Relaxed structures: CrNi7

One point defect at a time was put into CrNi7: Cr vacancy; Ni vacancy (site 2 of 3); Ni vacancy (site 3 of 3). The perfect cell has 32 atoms. Its lattice was held, and the atoms relaxed.

A neutral Cr vacancy in CrNi7 (P4/mmm), 32-atom cell, spin-polarized, relaxed in PBEsol (doubtful):
{"group": "I4/mmm", "cell": {"a": 6.947, "c": 13.792}, "sites": [["Cr", "2b", 0, 0, 0.5], ["Cr", "4e", 0, 0, 0.2493], ["Ni", "4c", 0, 0.5, 0], ["Ni", "4d", 0, 0.5, 0.25], ["Ni", "8f", 0.25, 0.25, 0.25], ["Ni", "8h", 0.2481, 0.2481, 0], ["Ni", "16n", 0, 0.2457, 0.1245], ["Ni", "16n", 0, 0.2489, 0.375]]}

A neutral Cr vacancy in CrNi7 (P4/mmm), 32-atom cell, spin-polarized, relaxed in r2SCAN (doubtful):
{"group": "I4/mmm", "cell": {"a": 7.032, "c": 13.97}, "sites": [["Cr", "2b", 0, 0, 0.5], ["Cr", "4e", 0, 0, 0.2534], ["Ni", "4c", 0, 0.5, 0], ["Ni", "4d", 0, 0.5, 0.25], ["Ni", "8f", 0.25, 0.25, 0.25], ["Ni", "8h", 0.244, 0.244, 0], ["Ni", "16n", 0, 0.2493, 0.1231], ["Ni", "16n", 0, 0.2549, 0.3754]]}

A neutral Ni vacancy (site 2 of 3) in CrNi7 (P4/mmm), 32-atom cell, spin-polarized, relaxed in PBEsol:
{"group": "Fmmm", "cell": {"a": 9.825, "b": 9.825, "c": 13.792}, "sites": [["Cr", "8d", 0.25, 0, 0.25], ["Cr", "8g", 0.2449, 0, 0], ["Ni", "4b", 0, 0, 0.5], ["Ni", "8c", 0, 0.25, 0.25], ["Ni", "8e", 0.25, 0.25, 0], ["Ni", "8f", 0.25, 0.25, 0.25], ["Ni", "8h", 0, 0.2479, 0], ["Ni", "8i", 0, 0, 0.2495], ["Ni", "32p", 0.1242, 0.1229, 0.1232], ["Ni", "32p", 0.1267, 0.124, 0.3752]]}

A neutral Ni vacancy (site 2 of 3) in CrNi7 (P4/mmm), 32-atom cell, spin-polarized, relaxed in r2SCAN (doubtful):
{"group": "Fmmm", "cell": {"a": 9.945, "b": 9.945, "c": 13.97}, "sites": [["Cr", "8d", 0.25, 0, 0.25], ["Cr", "8g", 0.2406, 0, 0], ["Ni", "4b", 0, 0, 0.5], ["Ni", "8c", 0, 0.25, 0.25], ["Ni", "8e", 0.25, 0.25, 0], ["Ni", "8f", 0.25, 0.25, 0.25], ["Ni", "8h", 0, 0.2457, 0], ["Ni", "8i", 0, 0, 0.2501], ["Ni", "32p", 0.1224, 0.1272, 0.1257], ["Ni", "32p", 0.1234, 0.1272, 0.3757]]}

A neutral Ni vacancy (site 3 of 3) in CrNi7 (P4/mmm), 32-atom cell, spin-polarized, relaxed in PBEsol:
{"group": "Imm2", "cell": {"a": 6.947, "b": 13.792, "c": 6.947}, "sites": [["Cr", "4d", 0, 0.1245, 0.0028], ["Cr", "4d", 0, 0.3753, 0.9994], ["Ni", "2a", 0, 0, 0.753], ["Ni", "2b", 0, 0.5, 0.2484], ["Ni", "2b", 0, 0.5, 0.7523], ["Ni", "4c", 0.2421, 0, 0.0044], ["Ni", "4c", 0.2479, 0.5, 0.9985], ["Ni", "4d", 0, 0.1219, 0.4948], ["Ni", "4d", 0, 0.2487, 0.7532], ["Ni", "4d", 0, 0.25, 0.2478], ["Ni", "4d", 0, 0.3754, 0.5022], ["Ni", "8e", 0.2459, 0.1236, 0.2483], ["Ni", "8e", 0.2484, 0.2507, 0.9999], ["Ni", "8e", 0.2499, 0.1244, 0.7501]]}

A neutral Ni vacancy (site 3 of 3) in CrNi7 (P4/mmm), 32-atom cell, spin-polarized, relaxed in r2SCAN (doubtful):
{"group": "Imm2", "cell": {"a": 7.032, "b": 13.97, "c": 7.032}, "sites": [["Cr", "4d", 0, 0.1181, 0.0114], ["Cr", "4d", 0, 0.3744, 0.0004], ["Ni", "2a", 0, 0, 0.7449], ["Ni", "2b", 0, 0.5, 0.2504], ["Ni", "2b", 0, 0.5, 0.7468], ["Ni", "4c", 0.2393, 0.5, 0.5002], ["Ni", "4c", 0.2436, 0, 0.4985], ["Ni", "4d", 0, 0.1221, 0.4909], ["Ni", "4d", 0, 0.2474, 0.7476], ["Ni", "4d", 0, 0.2497, 0.2544], ["Ni", "4d", 0, 0.3736, 0.5006], ["Ni", "8e", 0.2465, 0.2498, 0.5002], ["Ni", "8e", 0.2469, 0.3754, 0.7509], ["Ni", "8e", 0.2482, 0.1249, 0.7497]]}
